Relaxed structures from a DFT study of Cu4Al (P213)

They can include metastable forms and reference structures, such as a clean host or a free molecule. Learned potentials proposed many of the starting structures, and made any amorphous part.

A crystal (Cu4Al), relaxed in rev-vdW-DF2:
{"group": "P2_13", "cell": {"a": 6.292}, "sites": [["Al", "4a", 0.06, 0.06, 0.06], ["Cu", "4a", 0.191, 0.809, 0.309], ["Cu", "12b", 0.0473, 0.8756, 0.7013]]}
